Relaxed point defects in TcGaSi (P4/nmm)

Each is one defect in a periodic cell, named by the atoms that it adds and removes. Nearby atoms may have rearranged, and its site needn't be the most stable one. Unless it was free, the lattice is the bulk crystal's, which may come from another functional.

One interstitial Ga atom (Ga21Si20Tc20, charge +2, atomic moments summing to 0.9 μB), relaxed in r2SCAN:
61
Lattice="-9.5023 -3.1674 0 3.1674 -9.5023 0 -3.1674 -6.3349 8.064" pbc="T T T"
Si -7.169 -10.229 0.725
Si -0.752 -10.231 0.727
Si -7.154 -7.161 0.688
Si -3.947 -7.089 0.69
Si -0.783 -7.101 0.691
Si -7.146 -4.416 0.731
Si -3.918 -4.026 0.726
Si -0.809 -3.983 0.691
Si -0.836 -0.84 0.721
Si -3.965 -9.849 0.75
Tc -5.58 -11.873 1.839
Tc -2.313 -11.87 1.843
Tc 0.798 -8.692 1.847
Tc -2.366 -2.384 1.849
Tc -8.718 -8.696 1.86
Tc -5.577 -8.654 1.89
Tc -2.33 -8.656 1.88
Tc -8.754 -5.587 1.881
Tc -5.505 -5.571 1.883
Tc -2.359 -5.545 1.862
Ga -7.129 -13.458 3.328
Ga -3.952 -13.453 3.302
Ga -7.133 -10.313 3.342
Ga -3.955 -10.318 3.307
Ga -0.779 -10.311 3.329
Ga -3.941 -3.95 3.343
Ga -10.311 -7.144 3.361
Ga -7.154 -7.132 3.372
Ga -3.926 -7.123 3.37
Ga -0.76 -7.117 3.36
Ga -5.563 -15.024 4.725
Ga -8.725 -11.895 4.728
Ga -5.534 -11.902 4.707
Ga -2.393 -11.851 4.709
Ga 0.795 -11.859 4.727
Ga -5.55 -8.731 4.697
Ga -2.371 -8.725 4.717
Ga -5.549 -5.511 4.7
Ga -8.738 -8.707 4.778
Ga -2.359 -5.533 4.769
Tc -7.137 -16.546 6.195
Tc -7.125 -13.461 6.219
Tc -3.958 -13.456 6.206
Tc -0.841 -13.418 6.184
Tc -10.306 -10.394 6.202
Tc -7.09 -10.363 6.183
Tc -3.976 -10.317 6.203
Tc -0.811 -10.312 6.216
Tc -4.006 -7.182 6.179
Tc -7.092 -7.072 6.178
Si -9.186 -18.217 7.33
Si -8.75 -15.006 7.345
Si -5.491 -15.003 7.346
Si -8.667 -11.924 7.343
Si -2.431 -8.767 7.337
Si -8.198 -8.719 7.346
Si -2.406 -15.022 7.373
Si -5.517 -11.899 7.376
Si -2.396 -11.871 7.377
Si -5.503 -8.739 7.371
Ga -10.279 -8.716 8.015

One interstitial Ga atom (Ga21Si20Tc20, charge -2, atomic moments summing to 0.9 μB), relaxed in r2SCAN:
61
Lattice="-9.5023 -3.1674 0 3.1674 -9.5023 0 -3.1674 -6.3349 8.064" pbc="T T T"
Ga -7.143 -2.486 0.049
Si -7.172 -10.213 0.735
Si -0.752 -10.245 0.699
Si -3.961 -9.892 0.747
Si -7.154 -7.121 0.744
Si -3.901 -7.109 0.681
Si -0.77 -7.098 0.673
Si -3.886 -4.005 0.683
Si -0.834 -3.983 0.665
Si -0.872 -0.825 0.694
Si -7.13 -4.561 0.833
Tc -2.245 -11.882 1.848
Tc 0.777 -8.674 1.834
Tc -2.309 -5.556 1.829
Tc -2.395 -2.382 1.82
Tc -5.681 -11.87 1.864
Tc -8.721 -8.683 1.862
Tc -2.315 -8.662 1.864
Tc -5.565 -8.646 1.894
Tc -8.937 -5.572 1.881
Tc -5.302 -5.56 1.878
Ga -7.181 -13.458 3.335
Ga -3.947 -13.507 3.279
Ga -7.152 -10.295 3.346
Ga -3.952 -10.345 3.287
Ga -0.773 -10.307 3.319
Ga -7.138 -7.028 3.338
Ga -3.896 -3.941 3.342
Ga -10.346 -7.135 3.369
Ga -3.882 -7.123 3.368
Ga -0.763 -7.118 3.366
Ga -5.583 -15.028 4.703
Ga -8.739 -11.894 4.74
Ga -5.542 -11.913 4.679
Ga -2.383 -11.861 4.689
Ga -5.555 -8.711 4.669
Ga -2.369 -8.743 4.722
Ga -5.504 -5.501 4.683
Ga 0.774 -11.855 4.757
Ga -8.73 -8.68 4.757
Ga -2.352 -5.543 4.786
Tc -7.147 -16.553 6.232
Tc -7.125 -13.472 6.22
Tc -3.952 -13.447 6.206
Tc -0.838 -13.362 6.207
Tc -10.304 -10.423 6.223
Tc -7.091 -10.368 6.173
Tc -3.976 -10.327 6.191
Tc -3.996 -7.217 6.167
Tc -7.087 -7.047 6.18
Tc -0.819 -10.29 6.251
Si -9.189 -18.199 7.315
Si -5.485 -15.007 7.348
Si -8.262 -8.703 7.302
Si -5.52 -8.732 7.35
Si -8.748 -14.989 7.381
Si -2.39 -15.006 7.356
Si -8.634 -11.917 7.372
Si -5.51 -11.904 7.36
Si -2.397 -11.847 7.387
Si -2.457 -8.756 7.369

Tc in place of one Ga atom (Ga19Si20Tc21, charge +4), relaxed in r2SCAN:
60
Lattice="-9.5023 -3.1674 0 3.1674 -9.5023 0 -3.1674 -6.3349 8.064" pbc="T T T"
Si -7.136 -10.303 0.656
Si -3.971 -10.288 0.657
Si -0.798 -10.292 0.67
Si -7.134 -7.126 0.68
Si -3.977 -7.12 0.676
Si -0.798 -7.122 0.674
Si -3.965 -3.952 0.688
Si -7.133 -3.948 0.685
Si -0.802 -3.947 0.688
Si -0.794 -0.779 0.684
Tc -2.369 -11.881 1.814
Tc -8.712 -8.711 1.834
Tc -5.54 -8.701 1.818
Tc -2.374 -8.703 1.828
Tc 0.78 -8.71 1.82
Tc -8.708 -5.547 1.838
Tc -5.555 -5.533 1.849
Tc -2.378 -5.537 1.842
Tc -2.371 -2.362 1.841
Tc -5.536 -11.848 1.903
Ga -7.105 -13.475 3.331
Ga -3.986 -13.477 3.327
Ga -7.238 -10.251 3.267
Ga -0.791 -10.305 3.307
Ga -3.854 -10.25 3.252
Ga -10.3 -7.133 3.314
Ga -7.112 -7.131 3.311
Ga -3.957 -7.122 3.31
Ga -0.795 -7.126 3.31
Ga -3.95 -3.976 3.317
Ga -5.554 -15.077 4.722
Ga -8.751 -11.92 4.708
Ga -2.351 -11.923 4.7
Ga 0.779 -11.882 4.734
Tc -5.531 -11.641 4.67
Ga -8.744 -8.681 4.747
Ga -5.544 -8.696 4.695
Ga -2.356 -8.686 4.747
Ga -5.555 -5.543 4.732
Ga -2.381 -5.543 4.733
Tc -7.142 -16.625 6.206
Tc -0.814 -13.485 6.202
Tc -7.113 -13.418 6.181
Tc -4.015 -13.417 6.181
Tc -10.277 -10.302 6.207
Tc -7.092 -10.339 6.199
Tc -4.002 -10.337 6.195
Tc -0.821 -10.313 6.21
Tc -7.133 -7.154 6.204
Tc -3.957 -7.168 6.201
Si -8.714 -18.221 7.37
Si -8.727 -15.065 7.366
Si -2.368 -15.07 7.369
Si -5.547 -15.045 7.37
Si -8.727 -11.889 7.385
Si -5.549 -11.912 7.419
Si -2.36 -11.9 7.384
Si -8.739 -8.694 7.384
Si -5.54 -8.691 7.394
Si -2.344 -8.696 7.391

Tc in place of one Ga atom (Ga19Si20Tc21, charge -2), loosely relaxed in r2SCAN:
60
Lattice="-9.5023 -3.1674 0 3.1674 -9.5023 0 -3.1674 -6.3349 8.064" pbc="T T T"
Si -7.121 -10.303 0.62
Si -3.974 -10.296 0.594
Si -0.793 -10.293 0.681
Si -7.134 -7.118 0.685
Si -3.972 -7.118 0.688
Si -0.796 -7.131 0.704
Si -7.123 -3.955 0.66
Si -3.957 -3.958 0.722
Si -0.791 -3.959 0.741
Si -0.791 -0.79 0.679
Tc -5.524 -11.872 1.677
Tc -2.369 -11.866 1.798
Tc -5.547 -8.688 1.765
Tc -2.394 -8.717 1.843
Tc 0.781 -8.723 1.829
Tc -8.678 -8.748 1.87
Tc -8.688 -5.551 1.855
Tc -2.375 -5.553 1.882
Tc -5.553 -5.522 1.864
Tc -2.344 -2.354 1.886
Ga -3.96 -10.284 3.138
Ga -7.094 -10.372 3.221
Ga -4.098 -13.36 3.329
Ga -0.804 -10.316 3.328
Ga -7.071 -7.164 3.338
Ga -4.017 -7.161 3.34
Ga -0.782 -7.155 3.341
Ga -10.267 -7.131 3.342
Ga -3.995 -3.909 3.345
Ga -6.952 -13.322 3.364
Ga -5.528 -15.045 4.743
Ga -8.685 -11.91 4.737
Ga -2.489 -11.858 4.734
Ga 0.827 -11.836 4.705
Tc -5.407 -11.51 4.659
Ga -5.551 -8.822 4.748
Ga -8.681 -8.734 4.737
Ga -5.593 -5.499 4.721
Ga -2.407 -5.539 4.696
Ga -2.403 -8.718 4.753
Tc -7.124 -16.638 6.168
Tc -7.127 -13.467 6.237
Tc -0.808 -13.458 6.179
Tc -10.294 -10.323 6.186
Tc -0.823 -10.305 6.214
Tc -3.988 -7.153 6.184
Tc -7.123 -7.142 6.216
Tc -3.98 -13.484 6.281
Tc -7.147 -10.318 6.326
Tc -3.942 -10.299 6.371
Si -8.714 -18.231 7.307
Si -8.714 -15.044 7.338
Si -5.54 -15.052 7.382
Si -2.374 -15.053 7.368
Si -8.708 -11.885 7.399
Si -5.552 -11.925 7.386
Si -2.369 -11.89 7.413
Si -8.704 -8.716 7.373
Si -5.535 -8.697 7.425
Si -2.362 -8.695 7.409

Tc in place of one Ga atom (Ga19Si20Tc21, charge +1, atomic moments summing to 2.8 μB), relaxed in r2SCAN:
60
Lattice="-9.5023 -3.1674 0 3.1674 -9.5023 0 -3.1674 -6.3349 8.064" pbc="T T T"
Si -7.131 -10.297 0.649
Si -3.977 -10.291 0.64
Si -0.8 -10.289 0.677
Si -7.136 -7.12 0.677
Si -3.972 -7.119 0.689
Si -0.802 -7.121 0.696
Si -0.799 -3.951 0.696
Si -7.134 -3.947 0.651
Si -3.969 -3.947 0.691
Si -0.792 -0.784 0.658
Tc -5.537 -11.871 1.782
Tc -2.37 -11.867 1.812
Tc -8.701 -8.716 1.85
Tc -5.548 -8.695 1.816
Tc -2.388 -8.713 1.849
Tc 0.782 -8.71 1.825
Tc -8.702 -5.546 1.826
Tc -5.555 -5.523 1.852
Tc -2.379 -5.533 1.857
Tc -2.361 -2.356 1.853
Ga -3.946 -10.283 3.245
Ga -3.981 -13.462 3.274
Ga -7.096 -13.449 3.29
Ga -7.14 -10.307 3.268
Ga -0.793 -10.3 3.323
Ga -10.278 -7.123 3.325
Ga -7.11 -7.131 3.325
Ga -3.984 -7.136 3.326
Ga -0.786 -7.14 3.325
Ga -3.97 -3.936 3.328
Ga -5.55 -15.027 4.73
Ga -8.7 -11.895 4.728
Ga -2.417 -11.875 4.73
Ga 0.791 -11.867 4.73
Tc -5.501 -11.816 4.661
Ga -8.717 -8.702 4.734
Ga -5.559 -8.74 4.728
Ga -2.383 -8.7 4.737
Ga -5.56 -5.529 4.734
Ga -2.389 -5.534 4.709
Tc -7.134 -16.624 6.19
Tc -7.131 -13.451 6.232
Tc -3.98 -13.457 6.248
Tc -0.812 -13.465 6.189
Tc -10.291 -10.304 6.19
Tc -7.124 -10.306 6.241
Tc -0.814 -10.304 6.208
Tc -7.137 -7.132 6.208
Tc -3.974 -7.146 6.191
Tc -3.978 -10.306 6.251
Si -8.714 -18.216 7.338
Si -8.724 -15.054 7.363
Si -5.548 -15.054 7.384
Si -2.371 -15.061 7.373
Si -8.719 -11.878 7.382
Si -5.552 -11.893 7.398
Si -2.365 -11.886 7.39
Si -8.716 -8.702 7.367
Si -5.544 -8.699 7.387
Si -2.364 -8.706 7.373

Tc in place of one Ga atom (Ga19Si20Tc21, charge -1, atomic moments summing to 2.8 μB), loosely relaxed in r2SCAN:
60
Lattice="-9.5023 -3.1674 0 3.1674 -9.5023 0 -3.1674 -6.3349 8.064" pbc="T T T"
Si -7.121 -10.3 0.639
Si -3.966 -10.295 0.633
Si -7.124 -3.947 0.644
Si -0.793 -10.287 0.681
Si -7.128 -7.124 0.686
Si -3.966 -7.114 0.704
Si -0.806 -7.115 0.702
Si -0.798 -3.958 0.705
Si -3.957 -3.947 0.707
Si -0.787 -0.778 0.655
Tc -5.513 -11.871 1.719
Tc -2.358 -11.866 1.802
Tc -5.538 -8.698 1.817
Tc 0.774 -8.707 1.828
Tc -8.691 -5.549 1.823
Tc -8.684 -8.726 1.859
Tc -2.389 -8.713 1.86
Tc -5.551 -5.51 1.866
Tc -2.374 -5.534 1.873
Tc -2.333 -2.349 1.868
Ga -3.941 -10.31 3.249
Ga -7.064 -13.432 3.297
Ga -3.99 -13.429 3.275
Ga -7.121 -10.323 3.254
Ga -0.785 -10.298 3.338
Ga -0.78 -7.151 3.34
Ga -10.259 -7.118 3.334
Ga -7.096 -7.133 3.341
Ga -3.998 -7.149 3.345
Ga -3.975 -3.915 3.343
Tc -5.508 -11.788 4.597
Ga -5.544 -15.003 4.747
Ga -8.661 -11.893 4.744
Ga -2.45 -11.864 4.741
Ga 0.808 -11.853 4.733
Ga -5.563 -8.8 4.745
Ga -8.701 -8.709 4.739
Ga -2.388 -8.712 4.744
Ga -5.563 -5.516 4.739
Ga -2.39 -5.531 4.703
Tc -7.122 -16.633 6.188
Tc -0.804 -13.458 6.192
Tc -10.29 -10.313 6.188
Tc -0.8 -10.304 6.224
Tc -7.131 -7.118 6.215
Tc -3.98 -7.143 6.194
Tc -7.138 -13.458 6.273
Tc -3.986 -13.46 6.266
Tc -7.151 -10.313 6.292
Tc -3.975 -10.295 6.281
Si -8.707 -18.219 7.322
Si -8.708 -15.051 7.37
Si -5.542 -15.049 7.396
Si -2.375 -15.045 7.374
Si -8.717 -11.883 7.402
Si -5.554 -11.889 7.375
Si -2.364 -11.88 7.399
Si -8.703 -8.705 7.37
Si -5.546 -8.697 7.402
Si -2.363 -8.71 7.38

Tc in place of one Ga atom (Ga19Si20Tc21, charge -3, atomic moments summing to 0.9 μB), loosely relaxed in r2SCAN:
60
Lattice="-9.5023 -3.1674 0 3.1674 -9.5023 0 -3.1674 -6.3349 8.064" pbc="T T T"
Si -7.128 -10.303 0.601
Si -3.966 -10.289 0.646
Si -7.129 -3.951 0.644
Si -0.789 -0.782 0.605
Si -0.803 -10.288 0.678
Si -7.131 -7.125 0.683
Si -3.963 -7.109 0.73
Si -0.809 -7.123 0.696
Si -0.791 -3.959 0.697
Si -3.96 -3.945 0.729
Tc -5.527 -11.876 1.64
Tc -2.355 -11.857 1.828
Tc -8.692 -8.732 1.846
Tc -5.551 -8.694 1.814
Tc 0.772 -8.715 1.768
Tc -8.689 -5.552 1.798
Tc -2.391 -8.718 1.868
Tc -5.559 -5.504 1.888
Tc -2.358 -5.533 1.88
Tc -2.323 -2.344 1.865
Ga -7.065 -13.432 3.191
Ga -7.099 -10.339 3.171
Ga -4.068 -13.329 3.302
Ga -4.065 -10.424 3.305
Ga -0.756 -10.257 3.342
Ga -0.755 -7.19 3.346
Ga -10.239 -7.108 3.342
Ga -7.118 -7.125 3.344
Ga -3.963 -3.92 3.343
Ga -4.012 -7.166 3.354
Tc -5.788 -11.845 4.586
Ga -5.55 -14.944 4.742
Ga -8.56 -11.881 4.74
Ga -2.417 -11.851 4.741
Ga 0.822 -11.836 4.738
Ga -5.589 -8.828 4.735
Ga -8.687 -8.732 4.74
Ga -2.417 -8.746 4.718
Ga -5.593 -5.492 4.713
Ga -2.374 -5.546 4.685
Tc -7.109 -16.633 6.182
Tc -0.795 -13.446 6.169
Tc -10.291 -10.323 6.175
Tc -0.798 -10.296 6.218
Tc -7.14 -7.128 6.214
Tc -3.988 -7.14 6.165
Tc -3.965 -13.45 6.272
Tc -3.967 -10.31 6.268
Tc -7.122 -13.471 6.354
Tc -7.141 -10.282 6.363
Si -8.695 -18.222 7.291
Si -2.39 -15.042 7.344
Si -5.542 -15.054 7.406
Si -8.702 -15.044 7.378
Si -8.725 -11.88 7.423
Si -5.526 -11.878 7.373
Si -2.366 -11.877 7.386
Si -8.714 -8.709 7.382
Si -5.545 -8.698 7.399
Si -2.374 -8.717 7.353

Tc in place of one Si atom (Ga20Si19Tc21, charge +1, atomic moments summing to 1.8 μB), loosely relaxed in r2SCAN:
60
Lattice="-9.5023 -3.1674 0 3.1674 -9.5023 0 -3.1674 -6.3349 8.064" pbc="T T T"
Si -7.132 -10.294 0.684
Si -3.974 -10.293 0.685
Si -0.79 -10.292 0.68
Si -4.002 -7.164 0.692
Si -0.754 -7.174 0.692
Si -7.13 -7.122 0.673
Si -7.129 -3.949 0.679
Si -4.001 -3.906 0.697
Si -0.752 -3.899 0.693
Si -0.79 -0.779 0.683
Tc -2.37 -11.863 1.846
Tc -8.704 -8.7 1.846
Tc -5.548 -8.704 1.846
Tc -2.367 -8.716 1.85
Tc -8.695 -5.532 1.848
Tc -5.542 -5.536 1.845
Tc -2.381 -5.524 1.828
Tc -2.366 -2.359 1.842
Tc -5.533 -11.872 1.854
Tc 0.803 -8.701 1.851
Ga -7.119 -13.472 3.326
Ga -3.95 -13.469 3.323
Ga -7.133 -10.298 3.33
Ga -3.951 -10.29 3.328
Ga -0.785 -10.296 3.323
Ga -10.304 -7.131 3.326
Ga -7.122 -7.12 3.317
Ga -3.931 -7.131 3.325
Ga -0.794 -7.116 3.33
Ga -3.962 -3.965 3.327
Ga -5.547 -15.07 4.731
Ga -8.733 -11.875 4.731
Ga -5.547 -11.873 4.72
Ga -2.363 -11.871 4.732
Ga 0.768 -11.891 4.733
Ga -8.726 -8.683 4.725
Ga -5.549 -8.671 4.72
Ga -2.362 -8.695 4.728
Ga -5.529 -5.553 4.73
Ga -2.384 -5.537 4.752
Tc -7.143 -16.629 6.22
Tc -7.137 -13.498 6.208
Tc -3.963 -13.495 6.218
Tc -0.812 -13.477 6.218
Tc -10.292 -10.294 6.217
Tc -7.14 -10.267 6.195
Tc -3.949 -10.267 6.195
Tc -0.796 -10.307 6.21
Tc -7.136 -7.133 6.215
Tc -3.962 -7.14 6.219
Si -8.707 -18.215 7.383
Si -8.726 -15.062 7.379
Si -5.543 -15.06 7.391
Si -2.358 -15.065 7.381
Si -8.699 -11.881 7.373
Tc -5.541 -11.868 7.421
Si -2.381 -11.883 7.379
Si -8.721 -8.699 7.377
Si -5.537 -8.707 7.382
Si -2.35 -8.694 7.373

Tc in place of one Si atom (Ga20Si19Tc21, charge -1, atomic moments summing to 3.6 μB), loosely relaxed in r2SCAN:
60
Lattice="-9.5023 -3.1674 0 3.1674 -9.5023 0 -3.1674 -6.3349 8.064" pbc="T T T"
Si -7.132 -10.29 0.686
Si -3.961 -10.286 0.679
Si -0.794 -10.29 0.671
Si -7.132 -7.121 0.671
Si -3.975 -7.125 0.713
Si -0.782 -7.126 0.678
Si -7.128 -3.953 0.679
Si -3.957 -3.958 0.674
Si -0.799 -3.953 0.701
Si -0.796 -0.785 0.681
Tc -2.367 -11.87 1.839
Tc -8.689 -8.699 1.842
Tc -5.531 -8.698 1.844
Tc -2.359 -8.714 1.842
Tc 0.799 -8.703 1.848
Tc -8.709 -5.533 1.839
Tc -5.55 -5.534 1.845
Tc -2.374 -2.354 1.841
Tc -5.53 -11.871 1.851
Tc -2.379 -5.534 1.955
Ga -7.123 -13.468 3.327
Ga -3.954 -13.471 3.325
Ga -7.13 -10.298 3.332
Ga -3.947 -10.292 3.321
Ga -0.79 -10.299 3.316
Ga -10.294 -7.121 3.332
Ga -7.12 -7.119 3.314
Ga -3.943 -7.137 3.34
Ga -0.789 -7.117 3.331
Ga -3.966 -3.964 3.323
Ga -5.543 -15.056 4.734
Ga -8.74 -11.872 4.725
Ga -2.364 -11.873 4.731
Ga 0.764 -11.889 4.736
Ga -8.728 -8.677 4.723
Ga -5.55 -8.687 4.727
Ga -2.363 -8.699 4.736
Ga -5.529 -5.553 4.725
Ga -2.384 -5.532 4.748
Ga -5.545 -11.865 4.755
Tc -7.138 -16.631 6.222
Tc -7.171 -13.497 6.194
Tc -3.884 -13.532 6.159
Tc -0.793 -13.47 6.227
Tc -10.305 -10.295 6.217
Tc -3.94 -10.27 6.207
Tc -0.804 -10.305 6.214
Tc -7.196 -10.232 6.15
Tc -7.128 -7.132 6.217
Tc -3.962 -7.136 6.218
Si -8.705 -18.213 7.384
Si -8.719 -15.055 7.385
Si -2.359 -15.061 7.382
Si -5.528 -15.025 7.372
Si -8.69 -11.87 7.367
Tc -5.553 -11.898 7.429
Si -2.387 -11.886 7.374
Si -8.714 -8.705 7.375
Si -5.545 -8.725 7.37
Si -2.365 -8.702 7.382

Tc in place of one Si atom (Ga20Si19Tc21, charge -3), loosely relaxed in r2SCAN:
60
Lattice="-9.5023 -3.1674 0 3.1674 -9.5023 0 -3.1674 -6.3349 8.064" pbc="T T T"
Si -0.887 -4.079 0.649
Si -7.145 -10.293 0.689
Si -3.967 -10.299 0.681
Si -0.783 -10.291 0.681
Si -7.123 -7.122 0.663
Si -3.897 -7.112 0.718
Si -0.907 -7.016 0.657
Si -7.123 -3.98 0.672
Si -0.804 -0.799 0.682
Si -3.95 -3.972 0.805
Tc -5.531 -11.881 1.848
Tc -2.365 -11.883 1.839
Tc -8.693 -8.702 1.832
Tc -5.523 -8.696 1.832
Tc 0.795 -8.704 1.844
Tc -8.724 -5.545 1.836
Tc -2.358 -8.732 1.852
Tc -5.557 -5.556 1.869
Tc -2.372 -2.368 1.855
Tc -2.385 -5.552 2.079
Ga -7.121 -13.469 3.333
Ga -3.97 -13.484 3.313
Ga -7.135 -10.287 3.328
Ga -3.957 -10.295 3.326
Ga -0.781 -10.302 3.324
Ga -10.297 -7.114 3.317
Ga -7.13 -7.124 3.298
Ga -0.785 -7.146 3.32
Ga -3.953 -7.142 3.363
Ga -3.982 -3.977 3.387
Ga -5.534 -15.074 4.729
Ga -8.729 -11.868 4.731
Ga -2.382 -11.87 4.746
Ga 0.763 -11.894 4.74
Ga -8.773 -8.661 4.69
Ga -5.544 -8.675 4.708
Ga -2.364 -8.706 4.748
Ga -5.509 -11.884 4.777
Ga -2.371 -5.557 4.756
Ga -5.572 -5.546 4.762
Tc -7.196 -10.135 6.013
Tc -7.145 -13.605 6.14
Tc -7.139 -16.657 6.231
Tc -3.957 -13.485 6.228
Tc -0.812 -13.473 6.231
Tc -10.293 -10.315 6.235
Tc -3.903 -10.272 6.178
Tc -0.795 -10.306 6.218
Tc -7.13 -7.115 6.232
Tc -3.977 -7.134 6.229
Si -8.602 -11.888 7.349
Si -8.709 -18.226 7.385
Si -8.711 -15.063 7.383
Si -5.528 -15.04 7.381
Si -2.387 -15.042 7.401
Si -2.399 -11.884 7.378
Tc -5.924 -11.701 7.406
Si -5.526 -8.753 7.36
Si -8.711 -8.704 7.374
Si -2.372 -8.729 7.387

Tc in place of one Si atom (Ga20Si19Tc21, charge -2, atomic moments summing to 0.9 μB), loosely relaxed in r2SCAN:
60
Lattice="-9.5023 -3.1674 0 3.1674 -9.5023 0 -3.1674 -6.3349 8.064" pbc="T T T"
Si -7.134 -10.294 0.691
Si -3.961 -10.291 0.682
Si -0.779 -10.283 0.68
Si -7.122 -7.116 0.666
Si -3.936 -7.113 0.722
Si -0.859 -7.042 0.669
Si -7.119 -3.967 0.67
Si -3.932 -3.97 0.729
Si -0.855 -4.028 0.666
Si -0.796 -0.787 0.685
Tc -2.358 -11.873 1.837
Tc -8.677 -8.695 1.838
Tc -5.525 -8.695 1.84
Tc 0.8 -8.694 1.846
Tc -8.714 -5.54 1.834
Tc -5.541 -5.541 1.85
Tc -2.367 -2.363 1.844
Tc -5.524 -11.875 1.859
Tc -2.352 -8.723 1.852
Tc -2.391 -5.534 2.019
Ga -7.131 -13.478 3.331
Ga -3.95 -13.487 3.307
Ga -7.131 -10.281 3.333
Ga -3.934 -10.282 3.32
Ga -0.778 -10.299 3.32
Ga -10.285 -7.123 3.315
Ga -7.118 -7.117 3.306
Ga -0.78 -7.121 3.327
Ga -3.938 -7.139 3.353
Ga -3.98 -3.967 3.35
Ga -5.533 -15.067 4.726
Ga -8.726 -11.87 4.731
Ga -5.506 -11.877 4.726
Ga -2.373 -11.868 4.739
Ga 0.757 -11.911 4.732
Ga -8.739 -8.662 4.717
Ga -5.537 -8.668 4.719
Ga -2.351 -8.698 4.745
Ga -5.544 -5.549 4.749
Ga -2.371 -5.539 4.749
Tc -7.163 -13.591 6.142
Tc -7.158 -10.162 6.108
Tc -7.136 -16.65 6.233
Tc -3.93 -13.483 6.21
Tc -0.806 -13.472 6.231
Tc -10.29 -10.298 6.224
Tc -3.927 -10.277 6.194
Tc -0.794 -10.316 6.215
Tc -7.118 -7.107 6.224
Tc -3.964 -7.131 6.224
Si -8.622 -11.884 7.345
Si -8.703 -18.219 7.388
Si -8.711 -15.067 7.385
Si -5.52 -15.029 7.379
Si -2.377 -15.042 7.396
Tc -5.787 -11.854 7.352
Si -2.389 -11.879 7.382
Si -8.704 -8.695 7.376
Si -5.52 -8.725 7.369
Si -2.361 -8.719 7.378

Si in place of one Ga atom (Ga39Si41Tc40, charge +1), relaxed in r2SCAN:
120
Lattice="9.5023 3.1674 8.064 3.1674 -9.5023 8.064 9.5023 3.1674 -8.064" pbc="T T T"
Ga 8.72 2.382 -4.727
Ga 11.87 2.384 -4.727
Ga 7.125 0.791 -3.328
Ga 10.295 0.768 -3.334
Ga 13.487 3.962 -3.335
Tc 8.737 2.402 -1.876
Tc 11.852 2.402 -1.876
Tc 11.88 -3.957 -1.84
Tc 5.542 -0.794 -1.846
Tc 8.711 -0.786 -1.848
Tc 11.881 -0.787 -1.846
Tc 15.041 2.376 -1.848
Si 7.128 -2.375 -0.684
Si 10.297 -2.374 -0.683
Si 13.466 -2.377 -0.68
Si 3.959 0.79 -0.68
Si 7.126 0.789 -0.688
Si 10.296 0.791 -0.689
Si 13.467 0.789 -0.688
Si 13.465 3.96 -0.689
Si 16.63 3.961 -0.683
Si 8.712 -3.959 0.683
Si 11.876 -3.957 0.69
Si 2.377 -0.794 0.691
Si 5.541 -0.792 0.683
Si 8.71 -0.792 0.681
Si 11.878 -0.793 0.682
Si 15.045 -0.794 0.683
Si 8.708 2.375 0.68
Si 11.879 2.374 0.68
Si 15.045 2.376 0.68
Si 18.21 5.542 0.691
Tc 3.959 -2.377 1.845
Tc 7.127 -2.375 1.842
Tc 10.295 -2.374 1.845
Tc 7.129 0.794 1.84
Tc 10.294 0.796 1.837
Tc 13.46 0.793 1.839
Tc 16.63 0.792 1.841
Tc 13.459 3.958 1.837
Tc 16.628 3.959 1.845
Tc 10.298 -5.543 1.851
Tc 13.462 -5.543 1.868
Tc 13.462 -2.379 1.852
Tc 3.957 0.792 1.852
Ga 8.705 -7.135 3.319
Ga 2.384 -3.967 3.318
Ga 5.543 -3.962 3.321
Ga 8.706 -3.954 3.318
Ga 11.888 -3.968 3.335
Ga 15.038 -3.969 3.337
Ga 5.55 -0.798 3.318
Ga 8.71 -0.791 3.321
Ga 11.872 -0.787 3.319
Ga 15.05 -0.786 3.319
Ga 18.216 -0.791 3.321
Ga 8.711 2.377 3.322
Ga 11.877 2.376 3.322
Ga 15.044 2.374 3.321
Ga 18.208 2.369 3.319
Ga 3.963 -5.544 4.742
Ga 7.125 -5.543 4.739
Ga 10.272 -5.542 4.73
Ga 3.961 -2.377 4.735
Ga 7.128 -2.375 4.738
Ga 10.292 -2.371 4.736
Ga 13.462 -2.351 4.73
Ga 16.632 -2.37 4.737
Ga 7.13 0.796 4.738
Ga 10.292 0.797 4.742
Ga 13.46 0.795 4.738
Ga 16.63 0.793 4.739
Ga 19.798 0.792 4.738
Ga 13.458 3.958 4.742
Si 13.462 -5.54 4.836
Tc 5.545 -7.129 6.225
Tc 8.715 -7.129 6.218
Tc 5.546 -3.961 6.218
Tc 8.716 -3.958 6.216
Tc 11.904 -3.985 6.188
Tc 15.021 -3.984 6.188
Tc 18.21 -3.956 6.218
Tc 8.709 -0.79 6.218
Tc 11.876 -0.795 6.218
Tc 15.045 -0.796 6.217
Tc 18.214 -0.788 6.219
Tc 8.709 2.379 6.224
Tc 11.877 2.374 6.224
Si 3.961 -8.71 7.39
Si 7.129 -5.543 7.381
Si 10.293 -5.543 7.375
Si 13.464 -5.543 7.404
Si 7.129 -2.375 7.38
Si 10.293 -2.372 7.377
Si 13.463 -2.373 7.375
Si 16.634 -2.371 7.377
Si 19.8 -2.373 7.384
Si 10.294 0.794 7.384
Si 13.462 0.792 7.381
Si 8.708 -7.127 8.746
Si 8.709 -3.959 8.745
Si 11.876 -3.957 8.743
Si 15.047 -3.958 8.744
Si 18.214 -3.959 8.746
Si 8.709 -0.79 8.747
Si 11.877 -0.79 8.746
Si 15.044 -0.791 8.745
Si 5.545 -7.125 8.755
Tc 7.129 -5.542 9.91
Tc 10.298 -5.542 9.9
Tc 13.462 -5.543 9.906
Tc 10.297 -2.376 9.903
Tc 13.463 -2.379 9.901
Tc 16.628 -2.378 9.904
Tc 10.295 0.795 9.915
Ga 8.719 -7.12 11.383
Ga 11.88 -3.961 11.385
Ga 15.045 -3.963 11.386
Ga 10.297 -5.539 12.806
Ga 13.463 -5.542 12.808
